Relaxed surfaces of S5Ca3Zn2 (P3m1)

Miller indices refer to the conventional cell with roughly a = 4.0 Å, c = 16.1 Å. A slab's termination, or an adsorbate's site, needn't be the most stable one. Unless it was free, the lattice is the bulk crystal's, which may come from another functional.

A (10-12) slab (12 Ca, 20 S and 8 Zn atoms), relaxed in r2SCAN with the first 16 atoms held:
40
Lattice="3.9684 0 0 0 17.6372 0 0 0 27.6265" pbc="T T F"
S 1.984 10.03 11.54
Ca 1.984 4.439 11.662
S 0 2.618 12.136
Ca 1.984 0.473 12.472
Zn 0 10.365 12.926
S 0 16.289 12.945
Ca 1.984 14.137 13.278
Zn 0 6.646 13.84
S 0 12.398 13.787
S 1.984 5.275 14.504
S 0 8.69 14.705
Ca 0 3.1 14.827
S 1.984 1.279 15.301
Ca 0 16.771 15.637
Zn 1.984 9.026 16.091
S 1.984 14.949 16.11
S 1.984 7.841 8.343
Zn 0 9.216 8.371
S 0 11.355 8.475
Ca 0 5.783 8.629
S 1.984 3.951 8.877
Ca 0 1.904 9.406
S 1.984 0.072 9.667
Zn 1.984 11.735 9.757
Ca 0 15.643 10.18
S 1.984 13.882 10.446
Zn 1.984 7.944 10.801
S 0 6.578 11.342
Ca 0 12.804 16.552
Zn 1.984 5.231 17.141
S 1.984 11.009 17.062
S 0 3.941 17.515
S 1.984 7.401 17.839
Ca 1.984 1.694 18.026
S 0 17.536 18.472
Ca 1.984 15.392 18.847
Zn 0 8.322 18.861
S 0 13.565 19.344
Ca 1.984 11.44 19.756
S 0 9.706 20.502

A (11-20) slab (18 Ca, 30 S and 12 Zn atoms), relaxed in r2SCAN:
60
Lattice="6.8735 0 0 0 16.2428 0 0 0 24.941" pbc="T T F"
S 6.723 0.211 7.095
S 2.218 3.395 7.382
Ca 4.372 1.526 7.514
S 4.634 6.73 7.474
Ca 6.863 4.894 7.593
Ca 2.476 8.288 7.677
S 4.573 13.266 7.689
S 0.172 10.003 7.781
Zn 6.474 14.524 8.079
Zn 5.225 11.269 8.21
Ca 1.034 1.52 9.229
Ca 3.404 4.863 9.333
S 3.348 0.1 9.444
S 5.664 3.309 9.378
S 1.193 6.668 9.431
Ca 5.765 8.148 9.451
Zn 1.241 11.115 9.495
S 3.526 10.088 9.594
S 1.118 13.359 9.572
Zn 3.4 14.111 9.551
S 6.813 0.142 11.344
S 2.251 3.335 11.437
Ca 4.475 1.496 11.516
Ca 6.835 4.806 11.496
S 4.596 6.64 11.489
Ca 2.327 8.162 11.51
S 0.043 10.059 11.528
S 4.587 13.302 11.513
Zn 6.865 14.173 11.546
Zn 4.642 11.062 11.595
Zn 1.205 11.062 13.346
Ca 1.038 1.496 13.425
Ca 3.398 4.806 13.445
Ca 5.764 8.162 13.431
S 3.48 10.059 13.413
S 1.15 13.302 13.428
Zn 3.428 14.173 13.395
S 5.688 3.335 13.504
S 1.16 6.64 13.452
S 3.376 0.142 13.597
S 0.09 10.088 15.347
Zn 4.678 11.115 15.446
S 4.554 13.359 15.369
Zn 6.837 14.111 15.39
S 6.785 0.1 15.497
S 4.63 6.668 15.51
Ca 2.328 8.148 15.49
S 2.227 3.309 15.563
Ca 6.841 4.863 15.608
Ca 4.471 1.52 15.712
Zn 1.788 11.269 16.731
Zn 3.038 14.524 16.862
S 3.609 10.003 17.16
Ca 3.426 4.894 17.348
Ca 5.913 8.288 17.264
S 1.136 13.266 17.251
Ca 0.935 1.526 17.427
S 1.197 6.73 17.467
S 5.655 3.395 17.559
S 3.287 0.211 17.846

A (10-12) slab (12 Ca, 20 S and 8 Zn atoms), relaxed in r2SCAN with the first 15 atoms held:
40
Lattice="3.9684 0 0 0 17.6372 0 0 0 27.0161" pbc="T T F"
S 1.984 3.957 11.472
Ca 0 1.813 11.808
Zn 1.984 11.704 12.262
S 1.984 17.628 12.281
Ca 0 15.476 12.614
S 1.984 13.738 13.123
Zn 1.984 7.985 13.176
S 0 6.614 13.84
S 1.984 10.03 14.041
Ca 1.984 4.439 14.163
S 0 2.618 14.637
Ca 1.984 0.473 14.973
Zn 0 10.365 15.427
S 0 16.289 15.446
Ca 1.984 14.137 15.779
S 0 9.14 7.72
Ca 1.984 7.305 7.937
S 1.984 13.07 8.165
S 0 5.29 8.276
Ca 1.984 3.355 8.723
S 0 1.392 9.021
Zn 0 12.918 9.304
Ca 1.984 17.057 9.434
S 0 15.214 9.824
Zn 0 9.326 9.932
S 1.984 7.932 10.811
Ca 0 5.86 11
S 0 11.313 11.037
Zn 0 6.549 16.308
S 0 12.355 16.414
S 1.984 5.297 16.855
S 0 8.71 17.171
Ca 0 3.069 17.36
S 1.984 1.212 17.818
Zn 1.984 9.577 18.136
Ca 0 16.769 18.155
S 1.984 14.886 18.673
Ca 0 12.866 19.057
S 1.984 10.993 19.79
Zn 1.984 3.904 20.228

A (10-14) slab (12 Ca, 20 S and 8 Zn atoms), relaxed in r2SCAN with the first 15 atoms held:
40
Lattice="3.9684 0 0 0 21.2792 0 0 0 25.5054" pbc="T T F"
S 1.984 6.463 11.334
S 1.984 10.276 11.56
Ca 0 12.087 11.591
S 1.984 14.241 11.913
Ca 0 16.121 12.004
S 1.984 18.269 12.321
Ca 0 20.148 12.411
Zn 0 2.548 12.523
S 1.984 1.042 12.749
Zn 0 6.371 12.757
S 0 4.243 13.957
S 0 8.056 14.183
Ca 1.984 9.867 14.215
S 0 12.021 14.537
Ca 1.984 13.901 14.627
S 0 8.393 8.745
S 0 12.666 8.74
Zn 0 10.524 8.837
Ca 1.984 14.494 9.13
S 0 16.518 9.195
Ca 1.984 18.437 9.508
S 0 20.47 9.597
Ca 1.984 1.065 9.995
S 0 3.187 10.11
Zn 1.984 8.478 10.11
Zn 1.984 4.466 10.461
S 0 16.023 14.898
Ca 1.984 17.958 15.042
S 0 19.944 15.408
Zn 1.984 4.208 15.505
Zn 0 1.018 15.959
S 1.984 1.946 16.367
Ca 0 7.494 16.853
S 1.984 5.699 17.102
S 1.984 9.684 17.138
Ca 0 11.502 17.257
Zn 0 18.841 17.374
S 1.984 13.692 17.553
Ca 0 15.464 17.632
S 1.984 17.811 18.004

A (10-13) slab (12 Ca, 20 S and 8 Zn atoms), relaxed in r2SCAN with the first 12 atoms held:
40
Lattice="3.9684 0 0 1.9842 19.2387 0 0 0 27.5198" pbc="T T F"
S 1.984 8.172 11.601
Zn 3.968 8.274 13.024
Zn 3.968 4.455 13.313
Ca 3.968 0.795 13.704
S 1.984 2.994 13.742
Ca 1.984 15.989 13.85
S 3.968 18.16 13.871
Ca 1.984 11.937 13.991
S 3.968 14.114 14.017
S 3.968 10.138 14.207
S 3.968 6.33 14.503
Zn 1.984 6.433 15.925
S 1.984 6.407 8.156
Zn 3.968 7.663 8.317
S 3.968 9.831 8.801
Zn 1.984 10.083 10.021
Zn 1.984 6.261 10.408
Ca 1.984 2.767 10.835
S 3.968 0.785 10.913
S 3.968 4.733 11.005
Ca 3.968 17.963 10.996
Ca 3.968 13.878 11.089
S 1.984 16.064 11.081
S 1.984 12.116 11.201
Zn 1.984 2.607 16.114
S 3.968 1.177 16.519
Ca 3.968 18.38 16.54
Ca 3.968 14.051 16.785
Ca 3.968 9.944 16.926
S 1.984 12.216 16.998
S 1.984 16.416 17.031
S 1.984 8.157 17.311
S 1.984 4.489 17.379
Zn 3.968 5.144 18.53
Ca 1.984 15.729 19.59
Ca 1.984 11.88 19.735
S 3.968 14.129 19.907
Ca 1.984 7.948 19.991
S 3.968 10.12 19.979
S 3.968 6.127 20.451
